Relaxed surfaces of Zr4CN3 (Pm-3m)

Miller indices refer to the conventional cell with roughly a = 4.6 Å. A slab's termination, or an adsorbate's site, needn't be the most stable one. Unless it was free, the lattice is the bulk crystal's, which may come from another functional.

A (100) slab with CO added as an adsorbate (C5N12OZr16), relaxed in RPBE with the first 16 atoms held:
34
Lattice="4.6469 4.6469 0 -4.6469 4.6469 0 0 0 21.9704" pbc="T T F"
N 0 2.323 6.219
N -2.323 4.647 6.219
N 2.323 4.647 6.219
N 0 6.97 6.219
Zr 0 0 6.394
Zr -2.323 2.323 6.363
Zr 2.323 2.323 6.363
Zr 0 4.647 6.394
N 0 0 8.573
C -2.323 2.323 8.573
Zr 0 2.323 8.573
C 2.323 2.323 8.573
Zr -2.323 4.647 8.573
N 0 4.647 8.573
Zr 2.323 4.647 8.573
Zr 0 6.97 8.573
Zr 0 0 10.842
Zr -2.323 2.323 10.767
Zr 0 4.647 10.842
Zr 2.323 2.323 10.867
N -0.001 2.324 10.957
N -2.324 4.646 10.956
N 2.323 4.648 10.957
N 0.001 6.971 10.956
N 0 0 13.146
Zr 0.045 2.324 13.127
N 0 4.647 13.146
Zr 2.323 4.602 13.127
Zr -2.324 4.691 13.128
Zr -0.044 6.971 13.128
C 2.323 2.324 13.294
C -2.328 2.328 14.099
C -2.296 2.296 15.422
O -2.264 2.264 16.612

A (100) slab with CO added as an adsorbate (C5N12OZr16), relaxed in RPBE with the first 16 atoms held:
34
Lattice="4.6469 4.6469 0 -4.6469 4.6469 0 0 0 21.9704" pbc="T T F"
C -2.323 2.323 6.162
C 2.323 2.323 6.162
N 0 0 6.308
N 0 4.647 6.308
Zr 0 2.323 6.363
Zr -2.323 4.647 6.363
Zr 2.323 4.647 6.363
Zr 0 6.97 6.363
Zr 0 0 8.573
Zr -2.323 2.323 8.573
N 0 2.323 8.573
Zr 2.323 2.323 8.573
N -2.323 4.647 8.573
Zr 0 4.647 8.573
N 2.323 4.647 8.573
N 0 6.97 8.573
N 0 0 10.893
Zr 0 2.3 10.87
Zr -2.347 4.647 10.871
N 0 4.647 10.934
Zr 2.347 4.647 10.871
Zr 0 6.994 10.871
C -2.324 2.323 10.97
C 2.323 2.323 10.97
Zr -2.324 2.323 13.134
Zr 2.323 2.323 13.134
Zr 0 4.647 13.073
N 0 2.36 13.217
N -2.288 4.646 13.217
N 2.286 4.647 13.217
Zr 4.646 4.646 13.209
N 0 6.934 13.217
C -0.003 9.282 15.543
O -0.005 9.272 16.705

A (100) slab with CO added as an adsorbate (C5N12OZr16), relaxed in RPBE with the first 16 atoms held:
34
Lattice="4.6469 4.6469 0 -4.6469 4.6469 0 0 0 21.9704" pbc="T T F"
N 0 2.323 6.219
N -2.323 4.647 6.219
N 2.323 4.647 6.219
N 0 6.97 6.219
Zr 0 0 6.394
Zr -2.323 2.323 6.363
Zr 2.323 2.323 6.363
Zr 0 4.647 6.394
N 0 0 8.573
C -2.323 2.323 8.573
Zr 0 2.323 8.573
C 2.323 2.323 8.573
Zr -2.323 4.647 8.573
N 0 4.647 8.573
Zr 2.323 4.647 8.573
Zr 0 6.97 8.573
Zr -0.016 4.619 10.827
Zr -4.633 4.657 10.845
Zr -2.307 2.33 10.852
Zr -2.337 6.946 10.889
N -0.008 2.325 10.973
N -2.321 4.637 10.96
N 2.321 4.642 10.957
N 0.002 6.966 10.968
N 0.003 4.643 13.112
N 4.611 4.613 13.099
Zr 2.321 4.685 13.086
Zr 0.042 6.959 13.102
Zr -2.297 4.589 13.206
Zr -0.051 2.32 13.263
C 2.338 2.366 13.28
C 2.316 6.963 13.303
C -2.726 6.362 14.518
O 0.944 2.217 15.254
